Relaxed structures from a DFT study of Ti(N(CH3)2)2(NH)Cl adsorbed on N/Ti-terminated TiN(100)

They can include metastable forms and reference structures, such as a clean host or a free molecule. Learned potentials proposed many of the starting structures, and made any amorphous part.

A slab (C4ClH13N51Ti49), relaxed in rev-vdW-DF2 with the first 48 atoms held:
118
Lattice="10.7848 0 0 -4.148 9.9552 0 0 0 25" pbc="T T F"
N 0.01 0 6
Ti 2.084 0.415 6
N 4.158 0.83 6
Ti 6.232 1.244 6
N 8.306 1.659 6
Ti -0.405 2.074 6
N 1.669 2.489 6
Ti 3.743 2.904 6
N 5.817 3.318 6
Ti 7.891 3.733 6
N -0.82 4.148 6
Ti 1.254 4.563 6
N 3.328 4.978 6
Ti 5.402 5.392 6
N 7.476 5.807 6
Ti -1.234 6.222 6
N 0.84 6.637 6
Ti 2.914 7.052 6
N 4.988 7.466 6
Ti 7.062 7.881 6
N -1.649 8.296 6
Ti 0.425 8.711 6
N 2.499 9.126 6
Ti 4.573 9.54 6
Ti 0.01 0 8.115
N 2.084 0.415 8.115
Ti 4.158 0.83 8.115
N 6.232 1.244 8.115
Ti 8.306 1.659 8.115
N -0.405 2.074 8.115
Ti 1.669 2.489 8.115
N 3.743 2.904 8.115
Ti 5.817 3.318 8.115
N 7.891 3.733 8.115
Ti -0.82 4.148 8.115
N 1.254 4.563 8.115
Ti 3.328 4.978 8.115
N 5.402 5.392 8.115
Ti 7.476 5.807 8.115
N -1.234 6.222 8.115
Ti 0.84 6.637 8.115
N 2.914 7.052 8.115
Ti 4.988 7.466 8.115
N 7.062 7.881 8.115
Ti -1.649 8.296 8.115
N 0.425 8.711 8.115
Ti 2.499 9.126 8.115
N 4.573 9.54 8.115
Ti 2.092 0.41 10.21
N 4.16 0.827 10.237
Ti 6.237 1.206 10.225
N 8.306 1.657 10.24
Ti -0.404 2.076 10.216
N 1.669 2.493 10.238
Ti 3.74 2.929 10.221
N 5.818 3.318 10.239
Ti 7.886 3.743 10.21
N -0.818 4.15 10.239
Ti 1.268 4.593 10.227
Ti 5.371 5.421 10.225
N 7.475 5.809 10.239
Ti -1.209 6.229 10.228
Ti 7.032 7.872 10.226
N -1.649 8.295 10.24
Ti 0.461 8.685 10.217
Ti 4.554 9.508 10.219
N -4.141 9.954 10.239
N 3.326 4.988 10.26
N 0.845 6.638 10.252
N 4.981 7.466 10.252
N 2.5 9.121 10.262
Ti 2.912 7.061 10.373
Ti 0.023 0.02 12.228
Ti 4.142 0.839 12.219
Ti 8.318 1.673 12.224
Ti 1.659 2.475 12.224
Ti 5.833 3.308 12.221
Ti -0.827 4.132 12.231
Ti 7.489 5.796 12.228
Ti -1.67 8.307 12.225
N 1.243 4.543 12.341
N 5.418 5.38 12.337
N 0.396 8.723 12.31
N 4.595 9.567 12.314
N 2.085 0.415 12.379
N 6.229 1.269 12.383
N -0.405 2.074 12.384
N 3.747 2.875 12.351
N 7.891 3.732 12.379
Ti 3.345 4.891 12.352
N -1.256 6.217 12.369
Ti 0.763 6.622 12.388
Ti 5.062 7.484 12.389
N 7.081 7.889 12.368
N 2.913 7.051 12.46
Ti 2.484 9.199 12.462
Ti 2.89 7.169 14.403
N 2.528 8.979 14.48
N 0.771 6.663 14.618
N 5.041 7.515 14.618
H 0.839 4.542 14.811
H 5.789 5.529 14.812
H 0.194 8.698 14.803
H 4.793 9.614 14.807
Cl 3.361 4.807 14.925
H -0.803 5.268 14.948
H 7.028 6.827 14.943
H -1.163 7.514 14.927
H 6.501 9.042 14.929
H 2.37 9.747 15.139
C 0.276 5.4 15.189
C 5.982 6.537 15.187
C -0.094 7.712 15.18
C 5.438 8.814 15.181
H 0.355 5.402 16.294
H 5.911 6.51 16.292
H -0.039 7.726 16.286
H 5.382 8.804 16.288

A slab (C4ClH13N51Ti49), relaxed in rev-vdW-DF2 with the first 48 atoms held:
118
Lattice="10.7848 0 0 -4.148 9.9552 0 0 0 25" pbc="T T F"
N 0.01 0 6
Ti 2.084 0.415 6
N 4.158 0.83 6
Ti 6.232 1.244 6
N 8.306 1.659 6
Ti -0.405 2.074 6
N 1.669 2.489 6
Ti 3.743 2.904 6
N 5.817 3.318 6
Ti 7.891 3.733 6
N -0.82 4.148 6
Ti 1.254 4.563 6
N 3.328 4.978 6
Ti 5.402 5.392 6
N 7.476 5.807 6
Ti -1.234 6.222 6
N 0.84 6.637 6
Ti 2.914 7.052 6
N 4.988 7.466 6
Ti 7.062 7.881 6
N -1.649 8.296 6
Ti 0.425 8.711 6
N 2.499 9.126 6
Ti 4.573 9.54 6
Ti 0.01 0 8.115
N 2.084 0.415 8.115
Ti 4.158 0.83 8.115
N 6.232 1.244 8.115
Ti 8.306 1.659 8.115
N -0.405 2.074 8.115
Ti 1.669 2.489 8.115
N 3.743 2.904 8.115
Ti 5.817 3.318 8.115
N 7.891 3.733 8.115
Ti -0.82 4.148 8.115
N 1.254 4.563 8.115
Ti 3.328 4.978 8.115
N 5.402 5.392 8.115
Ti 7.476 5.807 8.115
N -1.234 6.222 8.115
Ti 0.84 6.637 8.115
N 2.914 7.052 8.115
Ti 4.988 7.466 8.115
N 7.062 7.881 8.115
Ti -1.649 8.296 8.115
N 0.425 8.711 8.115
Ti 2.499 9.126 8.115
N 4.573 9.54 8.115
Ti 2.086 0.429 10.212
N 4.157 0.83 10.239
Ti 6.225 1.268 10.221
Ti -0.416 2.111 10.218
N 1.671 2.492 10.239
Ti 3.766 2.906 10.229
Ti 1.223 4.549 10.227
N 3.327 4.975 10.243
Ti 5.436 5.371 10.221
Ti -1.25 6.184 10.22
N 0.836 6.634 10.241
Ti 2.922 7.049 10.214
N 4.99 7.458 10.239
Ti 7.065 7.838 10.228
N -1.648 8.292 10.242
Ti 0.429 8.714 10.219
N 2.499 9.128 10.236
Ti 4.569 9.541 10.21
N -4.136 9.953 10.237
N 8.303 1.669 10.254
N 5.822 3.32 10.254
Ti 7.887 3.763 10.348
N -0.827 4.147 10.254
N 7.478 5.808 10.256
Ti 4.155 0.818 12.235
Ti 8.317 1.598 12.245
Ti 1.676 2.478 12.232
Ti 3.315 4.982 12.227
Ti 0.85 6.648 12.229
Ti 4.975 7.476 12.225
Ti -1.639 8.308 12.225
Ti 2.491 9.113 12.224
Ti -4.126 9.947 12.217
N 6.232 1.224 12.34
N -0.4 2.055 12.337
N 5.373 5.401 12.318
N -1.21 6.245 12.32
N 2.083 0.412 12.379
N 3.728 2.896 12.37
Ti 5.772 3.301 12.402
Ti -0.775 4.149 12.404
N 1.271 4.564 12.368
Ti 7.465 5.864 12.44
N 2.914 7.049 12.381
N 7.056 7.915 12.365
N 0.426 8.708 12.385
N 4.571 9.54 12.383
N 7.891 3.727 12.512
N 7.484 5.779 14.452
N 5.808 3.25 14.583
Ti 7.837 4.002 14.591
N -0.785 4.088 14.582
H 4.944 5.175 14.803
H -0.725 6.196 14.805
H 6.379 1.218 14.867
H 4.611 1.506 14.887
H -0.535 1.992 14.864
H 0.988 2.932 14.886
H 3.807 3.8 15.067
H 0.854 5.362 15.066
C 5.603 1.929 15.182
C -0.09 2.945 15.18
C 4.846 4.164 15.22
C -0.245 5.3 15.22
H 7.348 6.482 15.184
H 5.619 1.992 16.284
H -0.13 2.996 16.282
H 5.021 4.22 16.31
H -0.427 5.282 16.311
Cl 7.946 3.462 16.842
